Relaxed structures from a DFT study of CoH(PF3)2 adsorbed on Co(0001)

They can include metastable forms and reference structures, such as a clean host or a free molecule. Learned potentials proposed many of the starting structures, and made any amorphous part.

A slab (Co65F6HP2, net moment 104.5 μB), relaxed in rev-vdW-DF2 with the first 32 atoms held:
74
Lattice="9.913 0 0 -4.9565 8.5849 0 0 0 25" pbc="T T F"
Co 0 1.431 6
Co 2.478 1.431 6
Co 4.957 1.431 6
Co 7.435 1.431 6
Co -1.239 3.577 6
Co 1.239 3.577 6
Co 3.717 3.577 6
Co 6.196 3.577 6
Co -2.478 5.723 6
Co 0 5.723 6
Co 2.478 5.723 6
Co 4.957 5.723 6
Co -3.717 7.87 6
Co -1.239 7.87 6
Co 1.239 7.87 6
Co 3.717 7.87 6
Co 1.239 0.715 8.001
Co 3.717 0.715 8.001
Co 6.196 0.715 8.001
Co 8.674 0.715 8.001
Co 0 2.862 8.001
Co 2.478 2.862 8.001
Co 4.957 2.862 8.001
Co 7.435 2.862 8.001
Co -1.239 5.008 8.001
Co 1.239 5.008 8.001
Co 3.717 5.008 8.001
Co 6.196 5.008 8.001
Co -2.478 7.154 8.001
Co 0 7.154 8.001
Co 2.478 7.154 8.001
Co 4.957 7.154 8.001
Co 0.001 1.431 10.031
Co 2.481 1.433 10.028
Co 4.968 1.424 10.029
Co 7.43 1.423 10.043
Co -1.234 3.582 10.017
Co 1.239 3.58 10.035
Co 3.712 3.591 10.01
Co 0.01 5.732 10.035
Co 2.483 5.732 10.042
Co -3.715 7.864 10.03
Co -1.245 7.86 10.029
Co 3.722 7.87 10.047
Co 6.192 3.584 10.056
Co -2.484 5.718 10.052
Co 4.968 5.716 10.051
Co 1.241 7.884 10.056
Co 1.243 0.709 11.965
Co 3.701 0.692 11.954
Co 8.686 0.711 11.992
Co 4.865 2.843 11.981
Co 7.512 2.849 11.977
Co 0.017 2.861 11.967
Co 2.466 2.859 11.968
Co -1.207 5.001 11.966
Co 1.249 5.01 11.976
Co 3.721 5.005 11.981
Co -2.485 7.154 12.021
Co 0.004 7.167 11.972
Co 2.474 7.16 11.984
Co 4.951 7.152 11.978
Co 6.203 0.754 12.064
Co 6.228 4.999 12.105
H 7.141 1.752 13.26
Co 6.075 3.046 13.844
P -3.096 6.018 13.912
F -1.723 6.106 14.731
F -3.941 7.061 14.778
F 4.401 0.483 14.993
F 6.321 4.749 15.02
P 4.769 2.007 15.192
F 3.304 2.566 15.384
F 5.177 1.929 16.718

A slab (Co65F6HP2, net moment 104.5 μB), relaxed in rev-vdW-DF2 with the first 32 atoms held:
74
Lattice="9.913 0 0 -4.9565 8.5849 0 0 0 25" pbc="T T F"
Co 0 1.431 6
Co 2.478 1.431 6
Co 4.957 1.431 6
Co 7.435 1.431 6
Co -1.239 3.577 6
Co 1.239 3.577 6
Co 3.717 3.577 6
Co 6.196 3.577 6
Co -2.478 5.723 6
Co 0 5.723 6
Co 2.478 5.723 6
Co 4.957 5.723 6
Co -3.717 7.87 6
Co -1.239 7.87 6
Co 1.239 7.87 6
Co 3.717 7.87 6
Co 1.239 0.715 8.001
Co 3.717 0.715 8.001
Co 6.196 0.715 8.001
Co 8.674 0.715 8.001
Co 0 2.862 8.001
Co 2.478 2.862 8.001
Co 4.957 2.862 8.001
Co 7.435 2.862 8.001
Co -1.239 5.008 8.001
Co 1.239 5.008 8.001
Co 3.717 5.008 8.001
Co 6.196 5.008 8.001
Co -2.478 7.154 8.001
Co 0 7.154 8.001
Co 2.478 7.154 8.001
Co 4.957 7.154 8.001
Co 2.482 1.425 10.041
Co 4.963 1.435 10.041
Co -1.212 3.572 10.014
Co 1.251 3.569 10.05
Co 6.194 3.57 10.04
Co -2.471 5.717 10.03
Co 0.011 5.719 10.033
Co 2.491 5.715 10.042
Co 4.962 5.723 10.038
Co -3.711 7.867 10.036
Co -1.229 7.868 10.033
Co 1.255 7.855 10.014
Co -0.002 1.427 10.056
Co 7.44 1.429 10.065
Co 3.731 3.568 10.054
Co 3.721 7.877 10.053
Co 6.144 0.648 11.979
Co 1.241 0.709 11.979
Co 3.711 0.711 11.979
Co 4.994 2.834 12.034
Co 0.018 2.868 12.009
Co 2.492 2.851 11.986
Co 7.455 2.958 11.976
Co -1.223 5.026 11.96
Co 1.245 4.999 11.976
Co 3.731 4.992 11.978
Co 6.194 5.022 11.977
Co -0.004 7.143 11.964
Co 2.482 7.138 11.983
Co -2.473 7.155 11.971
Co 4.962 7.162 11.971
Co 8.672 0.706 12.064
H 8.609 2.148 13.123
Co 7.076 1.635 13.827
F 2.584 7.151 14.756
F 6.493 4.671 14.855
P 6.339 3.106 15.103
P 1.932 8.576 15.067
F 4.792 3.103 15.436
F 0.482 8.047 15.419
F 7.433 0.106 16.548
F 6.879 3.117 16.589

A slab (Co65F6HP2, net moment 104.1 μB), relaxed in rev-vdW-DF2 with the first 32 atoms held:
74
Lattice="9.913 0 0 -4.9565 8.5849 0 0 0 25" pbc="T T F"
Co 0 1.431 6
Co 2.478 1.431 6
Co 4.957 1.431 6
Co 7.435 1.431 6
Co -1.239 3.577 6
Co 1.239 3.577 6
Co 3.717 3.577 6
Co 6.196 3.577 6
Co -2.478 5.723 6
Co 0 5.723 6
Co 2.478 5.723 6
Co 4.957 5.723 6
Co -3.717 7.87 6
Co -1.239 7.87 6
Co 1.239 7.87 6
Co 3.717 7.87 6
Co 1.239 0.715 8.001
Co 3.717 0.715 8.001
Co 6.196 0.715 8.001
Co 8.674 0.715 8.001
Co 0 2.862 8.001
Co 2.478 2.862 8.001
Co 4.957 2.862 8.001
Co 7.435 2.862 8.001
Co -1.239 5.008 8.001
Co 1.239 5.008 8.001
Co 3.717 5.008 8.001
Co 6.196 5.008 8.001
Co -2.478 7.154 8.001
Co 0 7.154 8.001
Co 2.478 7.154 8.001
Co 4.957 7.154 8.001
Co 2.471 1.422 10.031
Co 4.981 1.426 10.002
Co 7.449 1.422 10.04
Co -1.226 3.568 10.038
Co 1.244 3.584 10.044
Co 3.727 3.569 10.027
Co 6.208 3.574 10.032
Co -2.462 5.708 10.009
Co 2.481 5.716 10.04
Co 4.965 5.721 10.03
Co -3.716 7.877 10.036
Co -1.229 7.865 10.046
Co 3.719 7.863 10.037
Co 0.018 1.423 10.057
Co 0.008 5.734 10.068
Co 1.224 7.857 10.067
Co 6.212 0.722 11.98
Co 8.687 0.712 11.982
Co 3.758 0.808 11.959
Co 0.012 2.842 11.977
Co 2.484 2.864 11.963
Co 4.974 2.873 11.963
Co 7.444 2.855 11.977
Co -1.255 4.989 11.968
Co 1.251 5 12.002
Co 3.734 5.003 11.962
Co 6.195 4.99 11.965
Co -2.543 7.085 11.951
Co 4.945 7.148 11.985
Co 2.49 7.161 11.968
Co 1.274 0.684 12.062
Co 0.002 7.129 12.132
H -3.241 8.02 13.287
Co -1.576 8.178 13.766
P 0.206 6.839 14.262
F 1.152 5.477 14.355
P 3.551 1.078 15.226
F 2.53 2.288 15.222
F 1.192 7.671 15.189
F 4.877 1.932 15.314
F -0.78 6.217 15.377
F 3.429 0.696 16.754

A slab (Co65F6HP2, net moment 104.5 μB), relaxed in rev-vdW-DF2 with the first 32 atoms held:
74
Lattice="9.913 0 0 -4.9565 8.5849 0 0 0 25" pbc="T T F"
Co 0 1.431 6
Co 2.478 1.431 6
Co 4.957 1.431 6
Co 7.435 1.431 6
Co -1.239 3.577 6
Co 1.239 3.577 6
Co 3.717 3.577 6
Co 6.196 3.577 6
Co -2.478 5.723 6
Co 0 5.723 6
Co 2.478 5.723 6
Co 4.957 5.723 6
Co -3.717 7.87 6
Co -1.239 7.87 6
Co 1.239 7.87 6
Co 3.717 7.87 6
Co 1.239 0.715 8.001
Co 3.717 0.715 8.001
Co 6.196 0.715 8.001
Co 8.674 0.715 8.001
Co 0 2.862 8.001
Co 2.478 2.862 8.001
Co 4.957 2.862 8.001
Co 7.435 2.862 8.001
Co -1.239 5.008 8.001
Co 1.239 5.008 8.001
Co 3.717 5.008 8.001
Co 6.196 5.008 8.001
Co -2.478 7.154 8.001
Co 0 7.154 8.001
Co 2.478 7.154 8.001
Co 4.957 7.154 8.001
Co 0.005 1.429 10.033
Co 2.485 1.43 10.03
Co 4.97 1.423 10.039
Co 7.435 1.422 10.039
Co -1.226 3.587 10.013
Co 1.245 3.579 10.034
Co 3.716 3.592 10.016
Co 0.007 5.729 10.042
Co -3.712 7.863 10.037
Co -1.238 7.864 10.037
Co 3.727 7.863 10.042
Co 6.201 3.571 10.065
Co -2.48 5.71 10.053
Co 2.486 5.727 10.051
Co 4.967 5.713 10.056
Co 1.246 7.874 10.053
Co 1.241 0.71 11.971
Co 3.709 0.702 11.973
Co 8.685 0.705 11.978
Co 6.205 0.754 12.033
Co 4.87 2.821 11.98
Co 7.522 2.845 11.975
Co 0.018 2.854 11.965
Co 2.459 2.858 11.963
Co -1.222 5.011 11.982
Co 1.248 5.012 11.976
Co 3.708 5.013 12.008
Co -2.483 7.145 11.972
Co 0.01 7.17 11.977
Co 2.484 7.165 11.987
Co 4.966 7.151 11.981
Co 6.208 5.003 12.064
H 4.991 4.212 13.124
Co 6.212 3.157 13.831
F -1.23 5.04 14.738
F 3.784 1.284 14.91
P 5.268 1.817 15.116
P -2.15 3.771 15.051
F 5.96 0.415 15.361
F -0.975 2.761 15.376
F 7.422 4.176 16.541
F 5.092 2.235 16.631

A slab (Co65F6HP2, net moment 104.4 μB), relaxed in rev-vdW-DF2 with the first 32 atoms held:
74
Lattice="9.913 0 0 -4.9565 8.5849 0 0 0 25" pbc="T T F"
Co 0 1.431 6
Co 2.478 1.431 6
Co 4.957 1.431 6
Co 7.435 1.431 6
Co -1.239 3.577 6
Co 1.239 3.577 6
Co 3.717 3.577 6
Co 6.196 3.577 6
Co -2.478 5.723 6
Co 0 5.723 6
Co 2.478 5.723 6
Co 4.957 5.723 6
Co -3.717 7.87 6
Co -1.239 7.87 6
Co 1.239 7.87 6
Co 3.717 7.87 6
Co 1.239 0.715 8.001
Co 3.717 0.715 8.001
Co 6.196 0.715 8.001
Co 8.674 0.715 8.001
Co 0 2.862 8.001
Co 2.478 2.862 8.001
Co 4.957 2.862 8.001
Co 7.435 2.862 8.001
Co -1.239 5.008 8.001
Co 1.239 5.008 8.001
Co 3.717 5.008 8.001
Co 6.196 5.008 8.001
Co -2.478 7.154 8.001
Co 0 7.154 8.001
Co 2.478 7.154 8.001
Co 4.957 7.154 8.001
Co 0.003 1.431 10.031
Co 2.492 1.427 10.036
Co 7.43 1.42 10.021
Co -1.233 3.587 10.022
Co 1.246 3.575 10.034
Co 3.723 3.582 10.031
Co -2.477 5.719 10.049
Co -0.002 5.724 10.045
Co 2.479 5.723 10.043
Co 4.952 5.719 10.027
Co -3.716 7.866 10.027
Co -1.239 7.879 10.041
Co 1.239 7.867 10.038
Co 3.719 7.865 10.03
Co 4.951 1.431 10.057
Co 6.201 3.569 10.06
Co 1.232 0.716 11.963
Co 6.21 0.723 11.987
Co 8.687 0.701 11.966
Co 7.513 2.815 11.989
Co 0.017 2.86 11.966
Co 2.471 2.863 11.96
Co 4.932 2.858 12.029
Co -1.249 4.995 12.006
Co 1.233 5.008 11.976
Co 3.697 5.024 11.996
Co 6.185 5.058 12.011
Co -2.482 7.146 11.969
Co 0.002 7.145 11.975
Co 2.479 7.158 11.973
Co 4.958 7.165 11.96
Co 3.714 0.709 12.083
H 4.99 4.295 13.097
Co 6.419 3.521 13.79
P 3.659 0.673 14.14
F -2.162 8.168 14.908
F 4.993 0.462 14.984
F 3.128 1.929 14.954
F 8.115 1.222 15.229
P 7.769 2.761 15.234
F -0.674 3.331 15.275
F 7.439 2.901 16.774
